Relaxed structures from a DFT study of gaseous CuF(OH); name: fluoro(hydroxo)copper

They can include metastable forms and fragments. An ion may have rearranged or come apart. Learned potentials proposed many of the starting structures.

The neutral form of CuF(OH) (1 Cu, 1 F, 1 H and 1 O atoms, doublet), relaxed in ωB97X-D3(BJ):
4
pbc="F F F"
Cu 0.416 -0.198 -0.353
F 1.958 -0.67 -0.993
O -1.152 0.253 0.228
H -1.223 0.615 1.118

The cation of CuF(OH) (1 Cu, 1 F, 1 H and 1 O atoms, charge +1, triplet), relaxed in ωB97X-D3(BJ):
4
pbc="F F F"
Cu 0.537 0.445 -0.059
F 1.593 1.741 -0.256
O -0.573 -1.081 0.177
H -1.557 -1.105 0.138

The anion of CuF(OH) (1 Cu, 1 F, 1 H and 1 O atoms, charge -1, singlet), relaxed in ωB97X-D3(BJ):
4
pbc="F F F"
Cu 0.393 -0.203 -0.372
F 1.959 -0.853 -1.057
O -1.216 0.432 0.245
H -1.136 0.624 1.183
